Relaxed crystal structures

Gd5Te7 (C2/m), relaxed in r2SCAN:
{"group": "C2/m", "cell": {"a": 14.649, "b": 4.392, "c": 13.161, "beta": 94.93}, "sites": [["Gd", "2a", 0, 0, 0], ["Gd", "4i", 0.287, 0, 0.1468], ["Gd", "4i", 0.8603, 0, 0.4299], ["Te", "2d", 0, 0.5, 0.5], ["Te", "4i", 0.6421, 0, 0.0738], ["Te", "4i", 0.9282, 0, 0.2122], ["Te", "4i", 0.2184, 0, 0.3593]]}

Gd3Cu2ZnSb4 (I-42d), relaxed in r2SCAN:
{"group": "I-42d", "cell": {"a": 9.694, "c": 9.681}, "sites": [["Gd", "4a", 0, 0, 0], ["Gd", "8d", 0.6255, 0.25, 0.125], ["Zn", "4b", 0, 0, 0.5], ["Cu", "8d", 0.1264, 0.25, 0.125], ["Sb", "16e", 0.9192, 0.1737, 0.2908]]}

Gd4NiTe2 (Pnma), relaxed in r2SCAN:
{"group": "Pnma", "cell": {"a": 15.712, "b": 4.165, "c": 11.734}, "sites": [["Gd", "4c", 0.0417, 0.25, 0.1927], ["Gd", "4c", 0.1309, 0.25, 0.9163], ["Gd", "4c", 0.2771, 0.25, 0.6295], ["Gd", "4c", 0.3961, 0.25, 0.9642], ["Ni", "4c", 0.4521, 0.25, 0.5264], ["Te", "4c", 0.0736, 0.25, 0.6555], ["Te", "4c", 0.2203, 0.25, 0.3415]]}
